Relaxed structures: R-3m RbHoS2(0001) on P63/mmc BN(0001)

6 cells of RbHoS2(0001) on 14 of BN(0001), with [1-100] along [5-4-10]; the film is strained by −5.0% and −5.0% in the plane and +3.2% along its normal. The learned potential PET-MAD placed the film on the substrate, for up to three pairs of terminations. DFT then relaxed up to 6 Å on each side of the interface, with the rest of the substrate held and the rest of the film rigid, and the same atoms of each slab alone.

The interface (84 B, 18 Ho, 84 N, 18 Rb and 36 S atoms), relaxed in r2SCAN+rVV10:
240
Lattice="-1.2511 6.5011 0 -11.2603 -2.1671 0 0 0 57.6" pbc="T T F"
N -9.993 -1.444 7.192
B -11.244 -0.722 7.192
B -8.741 -0.722 7.192
B -6.239 -0.722 7.192
N -11.244 0.723 7.192
N -8.742 0.723 7.192
N -6.239 0.723 7.192
N -3.737 0.723 7.192
N -1.235 0.723 7.192
B -9.992 1.445 7.192
B -7.49 1.445 7.192
B -4.988 1.445 7.192
B -2.486 1.445 7.192
N -9.993 2.89 7.192
N -7.49 2.89 7.192
N -4.988 2.89 7.192
N -2.486 2.89 7.192
B -11.244 3.612 7.192
B -8.741 3.612 7.192
B -6.239 3.612 7.192
B -3.737 3.612 7.192
B -1.234 3.612 7.192
N -8.742 5.057 7.192
N -6.239 5.057 7.192
N -3.737 5.057 7.192
N -1.235 5.057 7.192
B -4.988 5.779 7.192
B -2.486 5.779 7.192
B -10.019 -1.454 10.515
N -11.27 -0.732 10.515
N -8.768 -0.731 10.515
N -6.266 -0.732 10.515
B -11.27 0.713 10.515
B -8.768 0.713 10.515
B -6.265 0.713 10.515
B -3.763 0.713 10.515
B -1.261 0.713 10.515
N -10.019 1.436 10.515
N -7.517 1.436 10.515
N -5.014 1.436 10.515
N -2.512 1.436 10.515
B -10.019 2.88 10.515
B -7.516 2.88 10.515
B -5.014 2.88 10.515
B -2.512 2.88 10.515
N -11.27 3.603 10.515
N -8.768 3.603 10.515
N -6.266 3.603 10.515
N -3.763 3.603 10.515
N -1.261 3.603 10.515
B -8.768 5.047 10.515
B -6.265 5.047 10.515
B -3.763 5.047 10.515
B -1.261 5.047 10.515
N -5.014 5.77 10.515
N -2.512 5.77 10.515
N -10.009 -1.445 13.884
N -7.507 -1.445 13.884
B -11.26 -0.722 13.884
B -8.758 -0.722 13.884
B -6.256 -0.722 13.884
B -3.753 -0.722 13.884
N -11.26 0.722 13.884
N -8.758 0.722 13.884
N -6.256 0.722 13.884
N -3.753 0.722 13.884
N -1.251 0.722 13.884
B -10.009 1.445 13.884
B -7.507 1.445 13.884
B -5.005 1.445 13.884
B -2.502 1.445 13.884
N -10.009 2.889 13.884
N -7.507 2.889 13.884
N -5.005 2.889 13.884
N -2.502 2.889 13.884
B -11.26 3.612 13.884
B -8.758 3.612 13.884
B -6.256 3.612 13.884
B -3.753 3.612 13.884
B -1.251 3.612 13.884
N -6.256 5.056 13.884
N -3.753 5.056 13.884
N -1.251 5.056 13.884
B -2.502 5.779 13.884
B -10.009 -1.445 17.119
B -7.507 -1.445 17.119
N -11.26 -0.722 17.119
N -8.758 -0.722 17.119
N -6.256 -0.722 17.119
N -3.753 -0.722 17.119
B -11.26 0.722 17.119
B -8.758 0.722 17.119
B -6.256 0.722 17.119
B -3.753 0.722 17.119
B -1.251 0.722 17.119
N -10.009 1.445 17.119
N -7.507 1.445 17.119
N -5.005 1.445 17.119
N -2.502 1.445 17.119
B -10.009 2.889 17.119
B -7.507 2.889 17.119
B -5.005 2.889 17.119
B -2.502 2.889 17.119
N -11.26 3.612 17.119
N -8.758 3.612 17.119
N -6.256 3.612 17.119
N -3.753 3.612 17.119
N -1.251 3.612 17.119
B -6.256 5.056 17.119
B -3.753 5.056 17.119
B -1.251 5.056 17.119
N -2.502 5.779 17.119
N -9.998 -1.446 20.454
B -11.249 -0.723 20.452
B -8.747 -0.724 20.454
B -6.244 -0.723 20.457
N -11.249 0.722 20.452
N -8.746 0.721 20.456
N -6.244 0.722 20.459
N -3.742 0.721 20.458
N -1.239 0.721 20.454
B -9.998 1.443 20.453
B -7.495 1.444 20.456
B -4.993 1.444 20.457
B -2.49 1.444 20.454
N -9.998 2.888 20.454
N -7.496 2.888 20.457
N -4.994 2.888 20.457
N -2.491 2.888 20.453
B -11.249 3.61 20.452
B -8.747 3.61 20.455
B -6.245 3.61 20.457
B -3.742 3.61 20.455
B -1.24 3.611 20.452
N -8.746 5.055 20.458
N -6.245 5.055 20.459
N -3.742 5.055 20.455
N -1.24 5.055 20.452
B -4.994 5.777 20.456
B -2.491 5.777 20.453
B -10.014 -1.443 23.793
B -7.512 -1.443 23.801
N -11.265 -0.72 23.799
N -8.763 -0.718 23.804
N -6.261 -0.719 23.814
N -3.757 -0.72 23.808
B -11.265 0.728 23.795
B -8.764 0.729 23.793
B -6.261 0.728 23.801
B -3.759 0.725 23.8
B -1.256 0.725 23.788
N -10.015 1.448 23.791
N -7.512 1.448 23.799
N -5.009 1.448 23.806
N -2.507 1.448 23.803
B -10.014 2.893 23.798
B -7.511 2.893 23.805
B -5.01 2.895 23.802
B -2.507 2.895 23.801
N -11.266 3.615 23.799
N -8.762 3.616 23.799
N -6.261 3.616 23.798
N -3.758 3.614 23.794
N -1.256 3.615 23.799
B -6.26 5.058 23.803
B -3.757 5.056 23.8
B -1.256 5.058 23.802
N -2.507 5.783 23.8
Rb -5.092 -0.049 27.35
Rb -1.333 0.688 27.338
Rb -8.84 -0.756 27.357
S -10.933 -0.029 29.421
S -7.177 0.693 29.424
S -3.425 1.414 29.418
S -9.675 3.549 29.408
S -5.922 4.27 29.41
S -2.169 4.996 29.405
Ho -9.264 1.414 30.968
Ho -5.509 2.136 30.968
Ho -1.758 2.859 30.965
Ho -11.761 4.272 30.955
Ho -8.007 4.994 30.958
Ho -4.253 5.717 30.955
S -8.846 -0.767 32.503
S -5.091 -0.044 32.504
S -1.338 0.679 32.502
S -11.347 2.118 32.514
S -7.592 2.84 32.515
S -3.838 3.563 32.514
Rb -10.93 -0.047 34.881
Rb -7.176 0.676 34.881
Rb -3.423 1.398 34.881
Rb -9.679 3.565 34.881
Rb -5.925 4.287 34.881
Rb -2.172 5.01 34.881
S -9.261 1.398 37.26
S -5.508 2.121 37.26
S -1.754 2.843 37.26
S -11.764 4.288 37.26
S -8.01 5.01 37.26
S -4.257 5.732 37.26
Ho -8.844 -0.769 38.807
Ho -5.09 -0.047 38.807
Ho -1.337 0.676 38.807
Ho -11.346 2.12 38.807
Ho -7.593 2.843 38.807
Ho -3.839 3.565 38.807
S -10.929 -0.046 40.354
S -7.176 0.676 40.354
S -3.422 1.398 40.354
S -9.678 3.565 40.354
S -5.925 4.288 40.354
S -2.171 5.01 40.354
Rb -9.262 1.398 42.733
Rb -5.508 2.12 42.733
Rb -1.755 2.843 42.733
Rb -11.764 4.287 42.733
Rb -8.01 5.01 42.733
Rb -4.257 5.732 42.733
S -8.845 -0.773 45.085
S -5.092 -0.051 45.085
S -1.339 0.671 45.085
S -11.351 2.127 45.075
S -7.597 2.849 45.075
S -3.844 3.572 45.075
Ho -10.937 -0.036 46.653
Ho -7.183 0.686 46.653
Ho -3.43 1.409 46.653
Ho -9.681 3.549 46.654
Ho -5.927 4.272 46.654
Ho -2.174 4.994 46.654
S -9.266 1.413 48.21
S -5.512 2.136 48.21
S -1.759 2.858 48.21
S -11.764 4.275 48.208
S -8.011 4.997 48.208
S -4.257 5.719 48.208
Rb -8.849 -0.756 50.318
Rb -5.096 -0.034 50.318
Rb -1.342 0.688 50.318

The strained slab of R-3m RbHoS2(0001) alone (18 Ho, 18 Rb and 36 S atoms), relaxed in r2SCAN+rVV10:
72
Lattice="-1.2511 6.5011 0 -11.2603 -2.1671 0 0 0 38.4" pbc="T T F"
Rb -8.846 -0.775 7.756
Rb -5.093 -0.053 7.756
Rb -1.339 0.669 7.756
S -10.935 -0.034 9.811
S -7.182 0.688 9.811
S -3.428 1.411 9.811
S -9.678 3.544 9.801
S -5.924 4.266 9.801
S -2.171 4.989 9.801
Ho -11.763 4.267 11.348
Ho -8.009 4.989 11.348
Ho -4.256 5.712 11.348
Ho -9.267 1.409 11.357
Ho -5.513 2.131 11.357
Ho -1.76 2.854 11.357
S -8.847 -0.77 12.891
S -5.094 -0.048 12.891
S -1.341 0.675 12.891
S -11.348 2.113 12.902
S -7.595 2.835 12.902
S -3.842 3.558 12.902
Rb -10.932 -0.05 15.274
Rb -7.179 0.672 15.274
Rb -3.425 1.394 15.274
Rb -9.681 3.561 15.274
Rb -5.928 4.284 15.274
Rb -2.174 5.006 15.274
S -9.264 1.395 17.653
S -5.51 2.117 17.653
S -1.757 2.839 17.653
S -11.766 4.284 17.653
S -8.012 5.006 17.653
S -4.259 5.729 17.653
Ho -8.846 -0.773 19.2
Ho -5.093 -0.051 19.2
Ho -1.339 0.672 19.2
Ho -11.348 2.116 19.2
Ho -7.595 2.839 19.2
Ho -3.841 3.561 19.2
S -10.931 -0.05 20.747
S -7.178 0.672 20.747
S -3.425 1.395 20.747
S -9.68 3.562 20.747
S -5.927 4.284 20.747
S -2.173 5.006 20.747
Rb -9.264 1.394 23.125
Rb -5.51 2.117 23.125
Rb -1.757 2.839 23.125
Rb -11.766 4.284 23.125
Rb -8.013 5.006 23.125
Rb -4.259 5.728 23.125
S -8.848 -0.777 25.478
S -5.094 -0.055 25.478
S -1.341 0.668 25.478
S -11.353 2.123 25.468
S -7.599 2.846 25.468
S -3.846 3.568 25.468
Ho -10.939 -0.04 27.046
Ho -7.186 0.683 27.046
Ho -3.432 1.405 27.046
Ho -9.683 3.546 27.046
Ho -5.93 4.268 27.046
Ho -2.176 4.99 27.046
S -9.268 1.409 28.603
S -5.514 2.132 28.603
S -1.761 2.854 28.603
S -11.766 4.271 28.601
S -8.013 4.993 28.601
S -4.26 5.715 28.601
Rb -8.851 -0.76 30.711
Rb -5.098 -0.038 30.711
Rb -1.345 0.685 30.711
